Relaxed structures: P21/c GeS2(001) on Fm-3m Li2O(111)

1 cell of GeS2(001) on 12 of Li2O(111), with [100] along [10-1]; the film is strained by +4.1% and −3.9% in the plane and +0.1% along its normal. The learned potential PET-MAD placed the film on the substrate, for up to three pairs of terminations. DFT then relaxed up to 6 Å on each side of the interface, with the rest of the substrate held and the rest of the film rigid, and the same atoms of each slab alone.

The interface (32 Ge, 168 Li, 84 O and 64 S atoms), relaxed in r2SCAN+rVV10:
348
Lattice="-6.4555 0 0 0 -16.7718 0 0 0 53.76" pbc="T T F"
Li -6.454 -14.911 6.868
Li -3.226 -14.911 6.868
Li -4.84 -12.115 6.868
Li -1.612 -12.115 6.868
Li -6.454 -9.32 6.868
Li -3.226 -9.32 6.868
Li -4.84 -6.525 6.868
Li -1.612 -6.525 6.868
Li -6.454 -3.729 6.868
Li -3.226 -3.729 6.868
Li -4.84 -0.934 6.868
Li -1.612 -0.934 6.868
O -4.839 -13.978 7.496
O -1.611 -13.978 7.496
O -6.453 -11.182 7.496
O -3.225 -11.182 7.496
O -4.839 -8.387 7.496
O -1.611 -8.387 7.496
O -6.453 -5.592 7.496
O -3.225 -5.592 7.496
O -4.839 -2.796 7.496
O -1.611 -2.796 7.496
O -6.453 -0.001 7.496
O -3.225 -0.001 7.496
Li -4.837 -15.84 8.154
Li -1.61 -15.84 8.154
Li -6.451 -13.045 8.154
Li -3.223 -13.045 8.154
Li -4.837 -10.249 8.154
Li -1.61 -10.249 8.154
Li -6.451 -7.454 8.154
Li -3.223 -7.454 8.154
Li -4.837 -4.659 8.154
Li -1.61 -4.659 8.154
Li -6.451 -1.863 8.154
Li -3.223 -1.863 8.154
Li -4.841 -13.979 9.466
Li -1.613 -13.979 9.466
Li -3.227 -11.184 9.466
Li 0 -11.184 9.466
Li -4.841 -8.388 9.466
Li -1.613 -8.388 9.466
Li -3.227 -5.593 9.466
Li 0 -5.593 9.466
Li -4.841 -2.798 9.466
Li -1.613 -2.798 9.466
Li -3.227 -0.002 9.466
Li 0 -0.002 9.466
O -4.837 -15.841 10.123
O -1.609 -15.841 10.123
O -6.451 -13.045 10.123
O -3.223 -13.045 10.123
O -4.837 -10.25 10.123
O -1.609 -10.25 10.123
O -6.451 -7.455 10.123
O -3.223 -7.455 10.123
O -4.837 -4.659 10.123
O -1.609 -4.659 10.123
O -6.451 -1.864 10.123
O -3.223 -1.864 10.123
Li -6.454 -14.91 10.77
Li -3.227 -14.91 10.77
Li -4.84 -12.115 10.77
Li -1.613 -12.115 10.77
Li -6.454 -9.319 10.77
Li -3.227 -9.319 10.77
Li -4.84 -6.524 10.77
Li -1.613 -6.524 10.77
Li -6.454 -3.729 10.77
Li -3.227 -3.729 10.77
Li -4.84 -0.934 10.77
Li -1.613 -0.934 10.77
Li -4.842 -15.84 12.075
Li -1.614 -15.84 12.075
Li -3.228 -13.045 12.075
Li 0 -13.045 12.075
Li -4.842 -10.249 12.075
Li -1.614 -10.249 12.075
Li -3.228 -7.454 12.075
Li 0 -7.454 12.075
Li -4.842 -4.659 12.075
Li -1.614 -4.659 12.075
Li -3.228 -1.863 12.075
Li 0 -1.863 12.075
O -3.228 -14.908 12.734
O 0 -14.908 12.734
O -4.842 -12.113 12.734
O -1.614 -12.113 12.734
O -3.228 -9.318 12.734
O 0 -9.318 12.734
O -4.842 -6.522 12.734
O -1.614 -6.522 12.734
O -3.228 -3.727 12.734
O 0 -3.727 12.734
O -4.842 -0.932 12.734
O -1.614 -0.932 12.734
Li -4.842 -13.976 13.393
Li -1.614 -13.976 13.393
Li -3.228 -11.181 13.393
Li 0 -11.181 13.393
Li -4.842 -8.386 13.393
Li -1.614 -8.386 13.393
Li -3.228 -5.591 13.393
Li 0 -5.591 13.393
Li -4.842 -2.795 13.393
Li -1.614 -2.795 13.393
Li -3.228 0 13.393
Li 0 0 13.393
Li -3.228 -14.908 14.711
Li 0 -14.908 14.711
Li -4.842 -12.113 14.711
Li -1.614 -12.113 14.711
Li -3.228 -9.318 14.711
Li 0 -9.318 14.711
Li -4.842 -6.522 14.711
Li -1.614 -6.522 14.711
Li -3.228 -3.727 14.711
Li 0 -3.727 14.711
Li -4.842 -0.932 14.711
Li -1.614 -0.932 14.711
O -4.842 -13.976 15.37
O -1.614 -13.976 15.37
O -3.228 -11.181 15.37
O 0 -11.181 15.37
O -4.842 -8.386 15.37
O -1.614 -8.386 15.37
O -3.228 -5.591 15.37
O 0 -5.591 15.37
O -4.842 -2.795 15.37
O -1.614 -2.795 15.37
O -3.228 0 15.37
O 0 0 15.37
Li -4.842 -15.84 16.028
Li -1.614 -15.84 16.028
Li -3.228 -13.045 16.028
Li 0 -13.045 16.028
Li -4.842 -10.249 16.028
Li -1.614 -10.249 16.028
Li -3.228 -7.454 16.028
Li 0 -7.454 16.028
Li -4.842 -4.659 16.028
Li -1.614 -4.659 16.028
Li -3.228 -1.863 16.028
Li 0 -1.863 16.028
Li -4.842 -13.976 17.346
Li -1.614 -13.976 17.346
Li -3.228 -11.181 17.346
Li 0 -11.181 17.346
Li -4.842 -8.386 17.346
Li -1.614 -8.386 17.346
Li -3.228 -5.591 17.346
Li 0 -5.591 17.346
Li -4.842 -2.795 17.346
Li -1.614 -2.795 17.346
Li -3.228 0 17.346
Li 0 0 17.346
O -4.842 -15.84 18.005
O -1.614 -15.84 18.005
O -3.228 -13.045 18.005
O 0 -13.045 18.005
O -4.842 -10.249 18.005
O -1.614 -10.249 18.005
O -3.228 -7.454 18.005
O 0 -7.454 18.005
O -4.842 -4.659 18.005
O -1.614 -4.659 18.005
O -3.228 -1.863 18.005
O 0 -1.863 18.005
Li -3.228 -14.908 18.664
Li 0 -14.908 18.664
Li -4.842 -12.113 18.664
Li -1.614 -12.113 18.664
Li -3.228 -9.318 18.664
Li 0 -9.318 18.664
Li -4.842 -6.522 18.664
Li -1.614 -6.522 18.664
Li -3.228 -3.727 18.664
Li 0 -3.727 18.664
Li -4.842 -0.932 18.664
Li -1.614 -0.932 18.664
Li -4.842 -15.838 19.971
Li -1.614 -15.84 19.971
Li -3.229 -13.037 19.971
Li -0.001 -13.037 19.972
Li -4.844 -10.243 19.98
Li -1.613 -10.244 19.979
Li -3.228 -7.454 19.985
Li -0.001 -7.454 19.986
Li -4.842 -4.661 19.983
Li -1.614 -4.662 19.983
Li -3.228 -1.867 19.979
Li -0.001 -1.87 19.977
O -3.23 -14.908 20.619
O 0 -14.909 20.618
O -4.843 -12.105 20.629
O -1.614 -12.106 20.627
O -3.229 -9.313 20.636
O 0 -9.315 20.641
O -4.84 -6.52 20.649
O -1.617 -6.52 20.648
O -3.228 -3.732 20.64
O 0 -3.73 20.632
O -4.84 -0.93 20.631
O -1.616 -0.931 20.632
Li -3.229 -16.768 21.28
Li -4.841 -13.965 21.273
Li -1.617 -13.971 21.268
Li -3.229 -11.172 21.287
Li 0 -11.176 21.296
Li -4.844 -8.379 21.303
Li -1.613 -8.384 21.305
Li -6.454 -5.597 21.306
Li -3.229 -5.592 21.307
Li -4.84 -2.794 21.293
Li -1.617 -2.799 21.295
Li 0 -0.009 21.276
Li -3.233 -14.886 22.584
Li 0.001 -14.907 22.566
Li -4.823 -12.104 22.613
Li -1.635 -12.114 22.603
Li -6.447 -9.312 22.636
Li -3.238 -9.316 22.616
Li -1.609 -6.521 22.644
Li -6.454 -3.732 22.602
Li -3.231 -3.724 22.629
Li -4.837 -0.928 22.616
Li -1.62 -0.932 22.612
Li -4.844 -6.519 22.653
O -4.841 -13.969 23.233
O -1.62 -13.976 23.215
O -3.229 -16.756 23.273
O -0.002 -16.767 23.254
O -3.228 -11.182 23.269
O -0.001 -11.185 23.289
O -4.839 -8.388 23.282
O -1.612 -8.386 23.274
O -6.454 -5.585 23.29
O -3.227 -5.584 23.335
O -4.846 -2.784 23.255
O -1.612 -2.793 23.261
Li -0.007 -13.06 23.824
Li -4.855 -15.786 23.885
Li -1.606 -15.788 23.86
Li -3.223 -13.05 23.935
Li -1.632 -10.253 23.895
Li -3.218 -7.479 23.949
Li -1.592 -4.641 23.938
Li -3.222 -1.871 23.931
Li -0.003 -1.881 23.884
Li -4.827 -10.256 23.952
Li -0.006 -7.452 23.957
Li -4.866 -4.631 23.954
S -4.842 -0.3 26.102
S -1.641 -0.241 26.089
S -0.278 -13.287 26.309
S -3.602 -3.764 26.282
S -1.042 -9.694 26.439
S -4.333 -7.334 26.437
S -1.02 -6.115 27.229
S -4.225 -10.917 27.253
Ge -6.401 -11.4 27.436
Ge -3.202 -5.642 27.422
Ge -3.248 -16.63 27.557
Ge -0.033 -0.519 27.559
Ge -4.275 -8.849 28.082
Ge -1.039 -8.176 28.073
S -3.279 -14.506 28.257
Ge -1.097 -14.033 28.254
Ge -4.318 -3.031 28.298
S -0.043 -2.576 28.437
S -6.447 -15.757 29.175
S -3.223 -1.308 29.256
S -0.747 -12.134 29.4
S -3.92 -4.922 29.42
S -5.921 -8.625 29.533
S -2.682 -8.405 29.523
S -1.752 -14.22 31.818
S -4.944 -14.118 31.8
S -0.437 -1.14 31.913
S -3.616 -10.663 32.086
S -1.117 -4.771 32.142
S -4.37 -7.061 32.292
S -4.327 -3.455 32.996
S -1.087 -8.306 33.142
Ge -0.057 -3.011 33.074
Ge -0.131 -13.883 33.249
Ge -3.266 -8.778 33.245
Ge -3.377 -14.585 33.267
Ge -1.097 -6.195 33.858
Ge -4.343 -5.503 33.881
Ge -1.205 -0.391 33.881
S -3.386 -16.7 33.972
S -0.141 -11.832 34.13
Ge -4.411 -11.391 34.051
S -0.109 -15.443 34.836
S -3.359 -13.158 34.979
S -0.852 -2.276 35.04
S -4.028 -9.524 35.216
S -2.72 -5.837 35.311
S -5.987 -5.735 35.328
S -5.029 -0.208 37.534
S -0.522 -13.188 37.644
S -1.836 -0.101 37.554
S -3.703 -3.67 37.825
S -1.205 -9.561 37.877
S -4.455 -7.274 38.025
S -4.414 -10.877 38.729
Ge -0.143 -11.32 38.809
S -1.17 -6.025 38.879
Ge -3.463 -16.514 39.003
Ge -3.352 -5.557 38.978
Ge -0.215 -0.442 38.983
Ge -1.289 -13.934 39.615
Ge -4.429 -8.83 39.615
Ge -1.184 -8.137 39.592
S -3.471 -14.4 39.712
Ge -4.498 -2.933 39.787
S -0.228 -2.494 39.86
S -0.196 -15.656 40.569
S -3.446 -1.168 40.717
S -0.932 -12.052 40.776
S -4.118 -4.804 40.947
S -2.808 -8.495 41.046
S -6.074 -8.596 41.062
S -1.89 -14.261 43.271
S -5.096 -14.087 43.258
S -0.586 -1.14 43.423
S -3.795 -10.587 43.56
S -1.335 -4.738 43.747
S -4.577 -7.014 43.856
S -4.513 -3.451 44.564
Ge -0.239 -2.983 44.635
Ge -3.528 -14.562 44.715
Ge -0.284 -13.87 44.708
S -1.279 -8.246 44.685
Ge -3.454 -8.737 44.765
S -3.551 -16.659 45.448
Ge -1.367 -0.342 45.368
Ge -4.591 -11.373 45.5
Ge -1.308 -6.159 45.466
Ge -4.535 -5.489 45.473
S -0.321 -11.82 45.57
S -0.246 -15.407 46.32
S -3.492 -13.115 46.408
S -1.033 -2.191 46.575
S -4.234 -9.53 46.712
S -2.93 -5.829 46.922
S -6.174 -5.735 46.92

The strained slab of P21/c GeS2(001) alone (32 Ge and 64 S atoms), relaxed in r2SCAN+rVV10:
96
Lattice="-6.4555 0 0 0 -16.7718 0 0 0 34.56" pbc="T T F"
S -4.793 -0.245 6.797
S -1.585 -0.128 6.792
S -0.287 -13.209 7.002
S -3.499 -3.766 7.135
S -1.033 -9.623 7.303
S -4.284 -7.325 7.387
S -4.199 -10.911 8.131
Ge -6.383 -11.364 8.209
Ge -6.437 -0.477 8.242
Ge -3.208 -16.58 8.25
S -0.973 -6.078 8.253
Ge -3.159 -5.62 8.336
S -3.24 -14.49 9.029
Ge -1.063 -14.001 8.95
Ge -4.237 -8.864 8.997
Ge -0.994 -8.174 8.994
Ge -4.282 -2.98 9.081
S -0.007 -2.514 9.151
S -6.391 -15.722 9.858
S -3.182 -1.23 9.969
S -0.719 -12.147 10.151
S -3.935 -4.825 10.286
S -2.635 -8.466 10.436
S -5.881 -8.647 10.45
S -4.911 -14.124 12.646
S -1.719 -14.226 12.664
S -0.404 -1.146 12.759
S -3.583 -10.669 12.932
S -1.085 -4.777 12.988
S -4.337 -7.066 13.138
S -4.294 -3.461 13.842
Ge -0.024 -3.017 13.92
S -1.054 -8.312 13.988
Ge -3.344 -14.59 14.113
Ge -0.098 -13.889 14.095
Ge -3.233 -8.784 14.09
Ge -1.064 -6.201 14.704
Ge -4.31 -5.509 14.727
Ge -1.172 -0.397 14.727
S -3.353 -16.706 14.818
Ge -4.378 -11.397 14.897
S -0.107 -11.838 14.976
S -0.076 -15.449 15.682
S -3.326 -13.164 15.825
S -0.819 -2.282 15.886
S -3.995 -9.53 16.062
S -2.688 -5.843 16.157
S -5.954 -5.741 16.174
S -4.996 -0.214 18.38
S -1.804 -0.106 18.4
S -0.489 -13.194 18.49
S -1.172 -9.567 18.722
S -3.67 -3.675 18.671
S -4.422 -7.28 18.871
S -4.381 -10.883 19.575
Ge -0.11 -11.326 19.655
S -1.137 -6.031 19.725
Ge -3.43 -16.52 19.849
Ge -3.319 -5.563 19.824
Ge -0.182 -0.448 19.829
Ge -1.151 -8.143 20.438
Ge -1.256 -13.94 20.461
Ge -4.396 -8.836 20.461
S -3.438 -14.406 20.558
Ge -4.465 -2.939 20.633
S -0.195 -2.5 20.706
S -0.163 -15.662 21.415
S -0.899 -12.058 21.622
S -3.413 -1.174 21.563
S -4.085 -4.81 21.792
S -6.041 -8.602 21.908
S -2.775 -8.501 21.892
S -1.857 -14.267 24.117
S -5.063 -14.093 24.104
S -0.553 -1.146 24.269
S -3.762 -10.593 24.406
S -1.301 -4.744 24.593
S -4.544 -7.02 24.702
S -4.48 -3.457 25.41
S -1.246 -8.252 25.531
Ge -0.206 -2.989 25.481
Ge -3.495 -14.568 25.561
Ge -0.252 -13.876 25.553
Ge -3.421 -8.743 25.611
Ge -1.334 -0.348 26.214
S -3.518 -16.665 26.294
Ge -4.558 -11.379 26.346
Ge -1.275 -6.165 26.312
Ge -4.502 -5.495 26.319
S -0.288 -11.826 26.416
S -0.213 -15.413 27.166
S -3.459 -13.121 27.254
S -1 -2.197 27.421
S -4.201 -9.535 27.558
S -2.897 -5.835 27.768
S -6.141 -5.741 27.766
